Relaxed structures: R-3m Ba2PCl(01-12) on R-3c Al2O3(0001)

1 cell of Ba2PCl(01-12) on 2 of Al2O3(0001), with [2-1-10] along [1-210]; the film is strained by +4.0% and +2.2% in the plane and −2.2% along its normal. The learned potential PET-MAD placed the film on the substrate, for up to three pairs of terminations. DFT then relaxed up to 6 Å on each side of the interface, with the rest of the substrate held and the rest of the film rigid, and the same atoms of each slab alone.

The interface (32 Al, 12 Ba, 6 Cl, 48 O and 6 P atoms), relaxed in r2SCAN+rVV10:
104
Lattice="4.7491 0 0 0 8.2256 0 0 0 51.84" pbc="T T F"
Al 0.001 2.742 6.562
Al 2.375 6.855 6.562
O 3.249 0.062 6.755
O 0.804 1.268 6.755
O 3.071 2.781 6.755
O 0.875 4.175 6.755
O 3.178 5.381 6.755
O 0.697 6.894 6.755
Al 2.375 1.37 7.638
Al 0 5.483 7.638
Al 0 0 7.901
Al 2.375 4.112 7.901
O 1.637 0.089 8.902
O 3.853 1.371 8.903
O 1.634 2.649 8.901
O 4.012 4.202 8.902
O 1.478 5.484 8.903
O 4.009 6.762 8.901
Al 0 2.741 9.777
Al 2.375 6.854 9.777
Al 2.374 1.371 10.233
Al 0 5.484 10.233
O 0.727 1.482 11.079
O 3.295 2.742 11.079
O 0.727 4.001 11.079
O 3.102 5.595 11.079
O 0.92 6.855 11.079
O 3.102 8.114 11.079
Al 0 0 11.917
Al 2.375 4.113 11.917
Al 0 2.742 12.4
Al 2.375 6.855 12.4
O 1.454 0 13.238
O 4.022 1.26 13.238
O 1.647 2.853 13.238
O 3.829 4.113 13.238
O 1.647 5.372 13.238
O 4.022 6.966 13.238
Al 2.375 1.371 14.076
Al 0 5.484 14.076
Al 0 0 14.558
Al 2.375 4.113 14.558
O 3.102 0.111 15.396
O 0.92 1.371 15.396
O 3.102 2.631 15.396
O 0.727 4.224 15.396
O 3.295 5.484 15.396
O 0.727 6.743 15.396
Al 0 2.742 16.235
Al 2.375 6.855 16.235
Al 2.375 1.371 16.717
Al 0 5.484 16.717
O 4.022 1.482 17.555
O 1.454 2.742 17.555
O 4.022 4.001 17.555
O 1.647 5.595 17.555
O 3.829 6.855 17.555
O 1.647 8.114 17.555
Al 0.012 0.026 18.425
Al 2.351 4.087 18.442
Al 2.382 6.852 18.754
Al 4.747 2.756 18.913
O 0.73 1.251 19.707
O 3.086 2.854 19.726
O 0.915 4.115 19.735
O 3.101 5.498 19.832
O 0.848 6.921 19.793
O 3.268 8.185 19.751
Al 2.37 1.413 20.738
Al 0.017 5.406 20.877
Al 0.009 0.046 21.054
Al 2.363 4.024 21.13
Al 2.391 6.76 21.29
O 1.635 0.038 21.796
O 3.9 1.371 21.893
O 1.621 2.624 21.928
O 3.964 4.13 21.902
O 1.524 5.401 21.903
O 4.029 6.844 21.869
Al 0.014 2.768 22.673
Ba 2.539 0.581 24.065
P 0.113 2.435 25.028
Cl 2.492 6.744 26.262
Ba 2.489 3.792 26.791
Ba 0.118 0.169 27.505
P 2.49 1.567 29.041
Cl 0.115 5.536 29.129
Ba 0.117 2.662 30.87
Ba 2.488 7.245 30.939
P 0.116 0.136 32.757
Cl 2.49 4.252 32.758
Ba 2.491 1.244 34.572
Ba 0.113 5.827 34.64
Cl 0.116 2.834 36.459
P 2.49 6.944 36.458
Ba 2.488 4.41 38.341
Ba 0.117 8.052 38.272
Cl 2.49 1.417 40.16
P 0.116 5.526 40.159
Ba 2.492 6.81 41.834
Ba 0.116 3.051 42.202
Cl 0.12 0.038 43.614
P 2.485 4.436 43.952
Ba 0.112 5.692 45.308

The strained slab of R-3m Ba2PCl(01-12) alone (12 Ba, 6 Cl and 6 P atoms), relaxed in r2SCAN+rVV10:
24
Lattice="4.7491 0 0 0 8.2256 0 0 0 34.56" pbc="T T F"
Ba 2.491 1.266 6.594
P 0.117 2.549 7.904
Cl 2.493 6.991 8.355
Ba 2.493 3.986 9.66
Ba 0.117 0.217 10.07
P 2.492 1.555 11.736
Cl 0.116 5.533 11.692
Ba 0.118 2.651 13.544
Ba 2.489 7.235 13.613
P 0.117 0.126 15.431
Cl 2.491 4.242 15.431
Ba 2.493 1.234 17.245
Ba 0.115 5.817 17.314
Cl 0.117 2.824 19.132
P 2.492 6.934 19.132
Ba 0.118 8.042 20.946
Ba 2.489 4.4 21.015
Cl 2.491 1.406 22.833
P 0.117 5.516 22.833
Ba 2.493 6.8 24.508
Ba 0.117 3.041 24.875
Cl 0.121 0.028 26.288
P 2.486 4.426 26.626
Ba 0.114 5.682 27.982
